Relaxed structures: Ag3Sn with Pd on 4 of 18 Ag sites

The cell and atoms relaxed within their starting symmetry. The learned potential PET-MAD chose the sites of any additives.

The crystal (Ag14Pd4Sn6), relaxed in r2SCAN:
24
Lattice="6.8772 0.0709 -0.106 3.2303 7.0215 0.0599 0.435 1.739 9.0835" pbc="T T T"
Ag 4.373 5.165 0.258
Ag 2.262 3.236 0.536
Sn 6.233 2.987 0.91
Ag 4.084 1.034 1.253
Ag 1.234 0.735 1.738
Sn 9.213 5.88 2.185
Ag 6.245 5.553 2.423
Ag 4.095 3.556 2.788
Ag 8.101 3.356 3.18
Ag 5.962 1.408 3.619
Sn 2.986 1.102 4.12
Pd 4.213 6.221 4.315
Pd 7.941 5.974 4.67
Sn 5.964 4.059 5.096
Ag 2.999 3.935 5.484
Pd 0.935 1.974 5.862
Pd 4.749 1.789 6.221
Sn 2.876 6.692 6.7
Ag 5.883 6.708 6.652
Ag 7.76 4.633 7.285
Ag 4.814 4.306 7.799
Sn 2.705 2.312 8.008
Ag 6.652 2.11 8.426
Ag 7.772 7.209 8.799
